Relaxed structures from a DFT study of an ordered monolayer of the alkyne C8H6 (Si-H* + R-C≡CH → Si-CH=CHR*, R = phenyl) on Si(111), with one H on each top Si atom

They can include metastable forms, forms that only their symmetry keeps from distorting, and reference structures, such as a clean host or a free molecule. Many lattices were held, and may come from another functional. Learned potentials proposed many of the starting structures, and made any amorphous part.

A slab (16 C, 18 H and 18 Si atoms), relaxed in rev-vdW-DF2 with the first 9 atoms held:
52
Lattice="-5.7655 3.3287 0 -5.7655 -3.3287 0 0 0 36" pbc="T T F"
H -3.844 -2.219 1
H -5.766 1.11 1
H -1.922 1.11 1
Si -3.844 -2.219 2.496
Si -5.766 1.11 2.496
Si -1.922 1.11 2.496
Si -7.687 0 3.28
Si -3.844 0 3.28
Si 0 0 3.28
Si -7.686 0.01 5.639
Si -3.838 -0.002 5.64
Si -0.003 0 5.631
Si -9.611 -1.107 6.413
Si -5.766 -1.112 6.42
Si -1.914 -1.103 6.457
Si -5.778 -1.136 8.774
Si -7.665 2.202 8.83
Si -3.851 2.195 8.763
Si -9.608 1.09 9.532
Si -5.744 1.057 9.597
Si -1.939 1.105 9.596
H -9.596 1.109 11.042
C -7.798 -1.971 11.448
C -5.635 0.994 11.471
H -5.371 3.07 11.664
H -7.659 -0.926 11.765
H -5.682 0.018 11.975
H -2.462 -0.61 12.09
C -5.437 2.115 12.199
C -2.305 0.434 12.395
H -4.999 -2.268 13.465
C -5.309 2.261 13.644
H -7.838 -0.525 13.794
C -2.367 0.655 13.841
H -2.685 -1.441 14.249
C -10.857 0.221 14.164
H -5.598 0.177 14.172
C -7.957 -1.407 14.43
C -5.441 1.191 14.549
C -2.55 -0.449 14.692
C -5.026 -2.886 15.535
C -7.934 -1.26 15.81
H -4.876 -1.874 15.916
C -5.379 1.412 15.918
C -2.531 -0.301 16.077
H -7.795 -0.266 16.243
C -5.178 2.703 16.417
H -5.481 0.572 16.608
C -2.333 0.957 16.643
H -2.654 -1.177 16.719
H -5.139 2.872 17.497
H -2.312 1.077 17.729

A slab (16 C, 18 H and 18 Si atoms), relaxed in rev-vdW-DF2 with the first 9 atoms held:
52
Lattice="-5.7655 3.3287 0 -5.7655 -3.3287 0 0 0 36" pbc="T T F"
H -3.844 -2.219 1
H -5.766 1.11 1
H -1.922 1.11 1
Si -3.844 -2.219 2.496
Si -5.766 1.11 2.496
Si -1.922 1.11 2.496
Si -7.687 0 3.28
Si -3.844 0 3.28
Si 0 0 3.28
Si -7.682 0.005 5.635
Si -3.847 -0.006 5.639
Si -0.009 0.005 5.635
Si -9.611 -1.104 6.396
Si -5.769 -1.11 6.447
Si -1.923 -1.109 6.446
Si -9.58 -1.093 8.736
Si -5.735 -1.107 8.815
Si -1.904 -1.094 8.811
Si -5.718 1.13 9.539
Si -7.675 -2.188 9.581
Si -9.582 1.101 9.595
H -5.654 1.148 11.05
C -2.261 1.152 11.414
C -9.624 1.057 11.466
H -3.191 0.612 11.643
H -7.676 1.818 11.714
H -4.773 -2.647 11.949
C -8.583 1.468 12.225
H -6.473 -1.01 12.278
C -7.409 -1.563 12.447
H -4.094 0.949 13.439
H -6.478 2.338 13.589
C -8.482 1.537 13.679
C -7.877 -1.584 13.836
H -4.681 -2.592 14.119
C -3.386 1.273 14.208
C -7.298 2.037 14.251
C -9.527 1.153 14.539
H -6.036 -0.742 14.577
C -7.015 -1.142 14.853
C -3.755 1.208 15.546
C -7.17 2.173 15.631
H -4.741 0.823 15.813
C -3.635 -2.036 15.914
H -6.252 2.588 16.053
C -7.384 -1.213 16.194
C -2.871 1.618 16.547
C -8.223 1.807 16.466
H -4.46 -2.335 16.567
H -6.692 -0.864 16.967
H -8.133 1.924 17.549
H -3.166 1.558 17.598

A slab (16 C, 18 H and 18 Si atoms), relaxed in rev-vdW-DF2 with the first 9 atoms held:
52
Lattice="-5.7655 3.3287 0 -5.7655 -3.3287 0 0 0 36" pbc="T T F"
H -3.844 -2.219 1
H -5.766 1.11 1
H -1.922 1.11 1
Si -3.844 -2.219 2.496
Si -5.766 1.11 2.496
Si -1.922 1.11 2.496
Si -7.687 0 3.28
Si -3.844 0 3.28
Si 0 0 3.28
Si -7.691 0.003 5.635
Si -3.838 0 5.632
Si -5.772 3.322 5.643
Si -5.762 -1.106 6.406
Si -3.843 2.217 6.428
Si -7.696 2.213 6.456
Si -5.746 -1.096 8.751
Si -7.707 2.205 8.829
Si -3.85 2.211 8.785
Si -7.66 -2.203 9.527
Si -9.643 1.085 9.611
Si -5.776 1.113 9.591
H -7.573 -2.154 11.035
C -4.155 -2.289 11.472
H -3.764 0.338 11.493
C -5.699 1.155 11.466
H -5.093 -1.805 11.78
H -6.537 1.576 12.04
C -4.585 0.733 12.104
H -8.219 -0.011 12.184
C -9.162 0.49 12.445
H -2.308 -0.086 13.181
C -4.282 0.716 13.53
H -5.712 -2.018 13.735
C -3.025 0.239 13.943
C -9.453 0.533 13.882
H -6.16 1.548 14.215
C -4.904 -2.317 14.41
H -7.52 -0.277 14.393
C -5.193 1.138 14.515
C -8.455 0.131 14.786
C -2.7 0.152 15.293
H -1.727 -0.24 15.595
C -5.089 -2.214 15.783
C -4.873 1.042 15.862
H -6.034 -1.824 16.17
C -8.64 0.241 16.163
C -3.627 0.542 16.256
H -5.593 1.371 16.616
C -9.839 0.739 16.669
H -7.845 -0.076 16.844
H -3.381 0.464 17.318
H -9.991 0.829 17.748

A slab (16 C, 20 H and 24 Si atoms), relaxed in rev-vdW-DF2 with the first 12 atoms held:
60
Lattice="-3.8437 6.6574 0 -5.7655 -3.3287 0 0 0 36" pbc="T T F"
H -3.844 -2.219 1
H -5.766 1.11 1
H -1.922 1.11 1
H -3.844 4.438 1
Si -3.844 -2.219 2.496
Si -5.766 1.11 2.496
Si -1.922 1.11 2.496
Si -3.844 4.438 2.496
Si -3.844 0 3.28
Si 0 0 3.28
Si -5.766 3.329 3.28
Si -1.922 3.329 3.28
Si -3.844 0.003 5.634
Si -5.766 3.328 5.642
Si -1.924 3.331 5.642
Si -3.842 6.657 5.634
Si -5.763 -1.11 6.422
Si -1.921 -1.104 6.425
Si -7.688 2.223 6.444
Si -3.842 2.218 6.444
Si -5.758 -1.125 8.775
Si -1.933 -1.091 8.779
Si -7.695 2.222 8.807
Si -3.847 2.214 8.808
Si -3.834 -2.213 9.592
Si -5.775 1.088 9.557
Si -1.913 1.121 9.596
Si -3.868 4.444 9.558
H -5.785 1.049 11.066
H -3.904 4.454 11.067
C -3.821 -2.159 11.462
C -1.862 1.113 11.468
H -3.728 2.059 11.759
H -7.776 2.41 11.763
H -3.791 -1.167 11.936
H -0.987 0.648 11.946
C -2.846 1.62 12.244
C -7.719 3.396 12.243
H -8.387 1.265 13.686
C -2.925 1.612 13.707
H -5.029 2.121 13.675
C -7.77 3.34 13.706
H -3.288 -1.274 14.087
H -0.839 1.137 14.1
C -4.168 1.887 14.309
C -8.159 2.131 14.315
C -1.823 1.328 14.538
C -7.465 4.441 14.531
C -4.319 1.85 15.695
C -8.271 2.028 15.701
C -1.972 1.301 15.922
C -7.567 4.335 15.915
H -5.297 2.056 16.137
H -2.819 4.411 16.148
H -3.475 -1.459 16.537
H -1.104 1.086 16.549
C -3.22 1.556 16.505
C -7.975 3.132 16.505
H -3.33 1.534 17.592
H -8.053 3.054 17.593

A slab (16 C, 20 H and 24 Si atoms), relaxed in rev-vdW-DF2 with the first 12 atoms held:
60
Lattice="7.6873 0 0 3.8437 6.6574 0 0 0 36" pbc="T T F"
H 1.922 1.11 1
H 5.766 1.11 1
H 3.844 4.438 1
H 7.687 4.438 1
Si 1.922 1.11 2.496
Si 5.766 1.11 2.496
Si 3.844 4.438 2.496
Si 7.687 4.438 2.496
Si 0 0 3.28
Si 3.844 0 3.28
Si 1.922 3.329 3.28
Si 5.766 3.329 3.28
Si 0.005 0.002 5.634
Si 1.929 3.33 5.634
Si 5.762 3.328 5.637
Si 7.683 6.656 5.638
Si 3.844 2.214 6.443
Si 7.69 2.225 6.412
Si 5.764 5.543 6.443
Si 9.61 5.552 6.412
Si 3.836 2.208 8.809
Si 7.668 2.226 8.76
Si 5.755 5.537 8.808
Si 9.589 5.553 8.761
Si 1.89 1.112 9.547
Si 3.811 4.44 9.548
Si 5.766 1.107 9.58
Si 7.685 4.437 9.581
H 1.849 1.137 11.058
H 3.772 4.465 11.059
C 5.915 1.208 11.44
C 7.83 4.537 11.442
H 3.974 1.947 11.811
H 5.893 5.29 11.808
H 6.888 0.935 11.876
H 8.8 4.257 11.88
C 4.951 1.699 12.249
C 6.867 5.034 12.249
C 5.04 1.971 13.684
C 6.954 5.304 13.684
H 2.919 2.366 13.828
H 4.836 5.717 13.823
H 7.183 1.691 13.878
H 9.093 5.003 13.886
C 6.251 1.928 14.4
C 3.867 2.328 14.376
C 8.162 5.248 14.405
C 5.782 5.669 14.373
C 3.897 2.615 15.739
C 5.81 5.953 15.737
C 6.281 2.218 15.76
C 8.19 5.534 15.766
H 7.234 2.202 16.296
H 2.973 2.883 16.259
H 9.141 5.508 16.305
H 4.886 6.228 16.253
C 5.105 2.561 16.436
C 7.015 5.887 16.438
H 5.138 2.8 17.502
H 7.045 6.123 17.504

A slab (16 C, 20 H and 24 Si atoms), relaxed in rev-vdW-DF2 with the first 12 atoms held:
60
Lattice="-3.8437 6.6574 0 -5.7655 -3.3287 0 0 0 36" pbc="T T F"
H -3.844 -2.219 1
H -5.766 1.11 1
H -1.922 1.11 1
H -3.844 4.438 1
Si -3.844 -2.219 2.496
Si -5.766 1.11 2.496
Si -1.922 1.11 2.496
Si -3.844 4.438 2.496
Si -3.844 0 3.28
Si 0 0 3.28
Si -5.766 3.329 3.28
Si -1.922 3.329 3.28
Si -3.846 0.003 5.638
Si -5.765 3.329 5.637
Si -1.922 3.329 5.637
Si -3.842 6.655 5.638
Si -5.766 -1.111 6.429
Si -1.923 -1.108 6.429
Si -7.683 2.22 6.438
Si -3.841 2.223 6.437
Si -5.78 -1.126 8.785
Si -1.943 -1.113 8.784
Si -7.685 2.225 8.8
Si -3.837 2.218 8.798
Si -3.863 -2.215 9.598
Si -5.757 1.098 9.555
Si -1.93 1.091 9.6
Si -3.85 4.45 9.555
H -5.725 1.091 11.065
H -3.84 4.483 11.065
C -3.879 -2.175 11.475
C -1.91 1.062 11.478
H -1.891 3.161 11.733
H -5.9 3.446 11.747
H -4.712 -1.652 11.966
H -1.88 0.082 11.974
C -1.888 2.183 12.234
C -6.747 3.943 12.239
H -7.112 1.058 13.616
H -4.572 3.337 13.647
C -1.803 2.272 13.694
C -6.637 3.986 13.7
H -4.833 -2.041 14.115
H -2.263 0.191 14.134
C -7.258 0.191 14.269
C -5.403 3.648 14.289
C -1.999 1.168 14.549
C -7.701 4.37 14.541
C -7.123 0.334 15.649
C -5.225 3.713 15.67
C -1.874 1.314 15.928
C -7.524 4.427 15.921
H -6.873 1.311 16.069
H -4.255 3.454 16.102
C -1.548 2.558 16.483
C -6.285 4.105 16.491
H -4.519 -1.934 16.556
H -2.036 0.447 16.573
H -7.218 -0.662 17.567
H -6.151 4.15 17.574

A slab (16 C, 22 H and 30 Si atoms), relaxed in rev-vdW-DF2 with the first 15 atoms held:
68
Lattice="-7.6874 6.6574 0 -5.7655 -3.3287 0 0 0 36" pbc="T T F"
H -3.844 -2.219 1
H -9.609 1.11 1
H -5.766 1.11 1
H -1.922 1.11 1
H -7.687 4.438 1
Si -3.844 -2.219 2.496
Si -9.609 1.11 2.496
Si -5.766 1.11 2.496
Si -1.922 1.11 2.496
Si -7.687 4.438 2.496
Si -7.687 0 3.28
Si -3.844 0 3.28
Si 0 0 3.28
Si -9.609 3.329 3.28
Si -5.766 3.329 3.28
Si -5.765 -3.328 5.641
Si -7.685 0 5.633
Si -3.847 -0.001 5.638
Si -9.612 3.327 5.637
Si -5.764 3.331 5.634
Si -5.768 -1.109 6.441
Si -1.923 -1.111 6.428
Si -11.531 2.216 6.442
Si -7.684 2.22 6.419
Si -3.841 2.221 6.42
Si -5.779 -1.11 8.805
Si -1.933 -1.116 8.784
Si -11.537 2.208 8.806
Si -7.689 2.208 8.771
Si -3.854 2.223 8.773
Si -3.85 -2.223 9.562
Si -9.606 1.107 9.582
Si -5.767 1.112 9.578
Si -1.943 1.101 9.556
Si -7.705 4.424 9.556
H -3.829 -2.208 11.07
H -1.962 1.081 11.067
H -7.733 4.415 11.066
C -9.488 1.138 11.448
C -5.687 1.209 11.443
H -11.359 2.041 11.843
H -5.837 -0.859 11.867
H -8.565 0.731 11.885
H -5.581 2.217 11.87
C -5.699 0.149 12.281
C -10.422 1.663 12.272
C -5.569 0.19 13.74
C -10.345 1.769 13.731
H -8.196 1.498 13.896
H -4.715 2.182 13.858
H -6.708 5.43 13.919
H -6.36 -1.809 13.973
C -5.057 1.31 14.422
C -9.132 1.651 14.439
C -5.965 -0.931 14.494
C -11.526 2.004 14.459
C -4.96 1.313 15.811
C -9.11 1.75 15.827
C -11.504 2.095 15.85
C -5.875 -0.926 15.885
H -4.551 2.19 16.318
H -8.157 1.664 16.355
H -6.667 5.599 16.398
H -6.195 -1.802 16.453
C -5.372 0.196 16.548
C -10.296 1.969 16.538
H -5.29 0.197 17.637
H -10.275 2.051 17.627

A slab (16 C, 22 H and 30 Si atoms), relaxed in rev-vdW-DF2 with the first 15 atoms held:
68
Lattice="-7.6874 6.6574 0 -5.7655 -3.3287 0 0 0 36" pbc="T T F"
H -3.844 -2.219 1
H -9.609 1.11 1
H -5.766 1.11 1
H -1.922 1.11 1
H -7.687 4.438 1
Si -3.844 -2.219 2.496
Si -9.609 1.11 2.496
Si -5.766 1.11 2.496
Si -1.922 1.11 2.496
Si -7.687 4.438 2.496
Si -7.687 0 3.28
Si -3.844 0 3.28
Si 0 0 3.28
Si -9.609 3.329 3.28
Si -5.766 3.329 3.28
Si -7.684 0.001 5.635
Si -3.848 -0.007 5.642
Si -0.009 0.001 5.642
Si -9.608 3.333 5.637
Si -5.771 3.327 5.629
Si -11.53 2.218 6.409
Si -7.689 2.219 6.434
Si -3.844 2.222 6.405
Si -5.771 -1.111 6.452
Si -1.926 -1.111 6.454
Si -5.759 -1.109 8.821
Si -1.917 -1.104 8.825
Si -11.514 2.225 8.756
Si -7.68 2.223 8.794
Si -3.826 2.23 8.75
Si -5.738 1.134 9.543
Si -9.603 1.111 9.556
Si -1.929 1.123 9.597
Si -11.523 4.425 9.593
Si -7.655 4.446 9.55
H -9.621 1.101 11.065
H -5.704 1.205 11.051
H -7.587 4.44 11.058
C -2.147 1.174 11.454
C -11.619 4.25 11.452
H -4.901 -2.749 11.844
H -6.487 -0.657 11.881
H -2.934 0.522 11.86
H -9.627 4.769 11.927
C -7.259 -1.321 12.293
C -10.602 4.449 12.319
C -7.457 -1.169 13.737
H -6.07 0.488 13.835
C -10.635 4.287 13.775
H -5.077 -2.757 13.955
H -3.101 0.527 13.999
H -8.512 4.661 13.957
C -6.742 -0.159 14.409
C -2.546 1.331 14.489
C -11.817 4.012 14.488
C -9.438 4.443 14.5
C -6.88 0.025 15.783
C -2.675 1.508 15.864
C -11.802 3.908 15.875
C -9.42 4.327 15.889
H -6.319 0.819 16.284
H -3.331 0.843 16.431
H -12.736 3.717 16.41
H -8.48 4.449 16.432
C -7.729 -0.807 16.517
C -10.604 4.064 16.582
H -7.837 -0.67 17.595
H -10.597 3.982 17.671

A slab (16 C, 22 H and 30 Si atoms), relaxed in rev-vdW-DF2 with the first 15 atoms held:
68
Lattice="-7.6874 6.6574 0 -5.7655 -3.3287 0 0 0 36" pbc="T T F"
H -3.844 -2.219 1
H -9.609 1.11 1
H -5.766 1.11 1
H -1.922 1.11 1
H -7.687 4.438 1
Si -3.844 -2.219 2.496
Si -9.609 1.11 2.496
Si -5.766 1.11 2.496
Si -1.922 1.11 2.496
Si -7.687 4.438 2.496
Si -7.687 0 3.28
Si -3.844 0 3.28
Si 0 0 3.28
Si -9.609 3.329 3.28
Si -5.766 3.329 3.28
Si -5.761 -3.325 5.637
Si -7.683 -0.002 5.64
Si -3.851 -0.006 5.635
Si -9.611 3.327 5.64
Si -5.774 3.332 5.633
Si -1.917 -1.103 6.415
Si -11.532 2.218 6.441
Si -7.689 2.217 6.438
Si -3.85 2.219 6.399
Si -5.765 -1.115 6.459
Si -3.846 2.209 8.741
Si -5.76 -1.124 8.834
Si -1.93 -1.1 8.765
Si -11.534 2.201 8.804
Si -7.695 2.214 8.8
Si -9.606 1.08 9.557
Si -5.759 1.115 9.56
Si -1.944 1.117 9.581
Si -11.504 4.417 9.581
Si -7.708 4.438 9.564
H -9.586 1.029 11.065
H -5.734 1.161 11.071
H -7.72 4.436 11.074
C -2.183 1.229 11.434
C -11.217 4.491 11.425
H -3.246 -1.178 11.814
H -3.206 1.028 11.789
H -11.495 2.454 11.947
H -5.998 -1.515 11.99
C -7.02 -1.716 12.337
C -11.181 3.45 12.287
H -9.642 5.372 13.502
C -10.775 3.529 13.692
C -7.206 -1.552 13.782
H -3.593 1.475 13.825
H -5.096 -1.196 14.101
C -10.002 4.599 14.187
H -6.002 5.008 14.213
C -2.693 1.667 14.416
C -6.076 -1.282 14.579
C -11.175 2.52 14.587
C -9.671 4.672 15.537
C -2.804 1.809 15.796
C -10.845 2.595 15.939
H -9.072 5.511 15.9
C -6.187 -1.146 15.962
H -3.785 1.722 16.27
C -10.097 3.673 16.42
C -7.435 -1.267 16.576
H -5.291 -0.953 16.558
H -11.172 1.807 16.622
H -9.835 3.731 17.478
H -7.528 -1.16 17.659
